Relaxed surfaces of GaLiO2 (Pmc21)

Miller indices refer to the conventional cell with roughly a = 3.1 Å, b = 5.5 Å, c = 5.0 Å. A slab's termination, or an adsorbate's site, needn't be the most stable one. Unless it was free, the lattice is the bulk crystal's, which may come from another functional.

A (010) slab (6 Ga, 6 Li and 12 O atoms), relaxed in r2SCAN+rVV10:
24
Lattice="3.0778 0 0 0 4.9805 0 0 0 28.7024" pbc="T T F"
O 1.539 3.065 7.12
Li 1.539 4.933 7.173
Ga 0 2.504 7.943
O 0 0.641 8.04
O 0 3.13 9.705
Ga 0 4.975 9.794
O 1.539 0.561 10.649
Li 1.539 2.517 10.705
Li 1.539 0.029 12.515
O 1.539 3.052 12.57
Ga 0 2.498 13.437
O 0 0.648 13.526
O 0 3.138 15.177
Ga 0 0.008 15.266
O 1.539 0.561 16.133
Li 1.539 2.519 16.187
Li 1.539 0.027 17.997
O 1.539 3.051 18.054
Ga 0 2.485 18.909
O 0 0.64 18.998
O 0 3.131 20.663
Ga 0 0.013 20.76
Li 1.539 2.443 21.53
O 1.539 0.575 21.582

A (010) slab (8 Ga, 8 Li and 16 O atoms), relaxed in r2SCAN+rVV10 with the first 12 atoms held:
32
Lattice="3.0778 0 0 0 4.9805 0 0 0 34.1856" pbc="T T F"
Ga 0 2.491 13.436
O 0 0.641 13.527
O 0 3.131 15.176
Ga 0 0.001 15.266
O 1.539 0.554 16.135
Li 1.539 2.513 16.189
Li 1.539 0.023 17.996
O 1.539 3.044 18.051
Ga 0 2.491 18.919
O 0 0.641 19.01
Ga 0 0.001 20.749
O 0 3.131 20.659
O 1.539 3.062 7.119
Li 1.539 4.93 7.173
Ga 0 2.501 7.942
O 0 0.638 8.039
O 0 3.127 9.704
Ga 0 4.972 9.793
O 1.539 0.557 10.649
Li 1.539 2.513 10.704
Li 1.539 0.024 12.516
O 1.539 3.047 12.568
O 1.539 0.556 21.617
Li 1.539 2.514 21.67
Li 1.539 0.023 23.482
O 1.539 3.047 23.536
Ga 0 2.482 24.392
O 0 0.637 24.482
O 0 3.128 26.146
Ga 0 0.011 26.244
Li 1.539 2.44 27.013
O 1.539 0.572 27.067
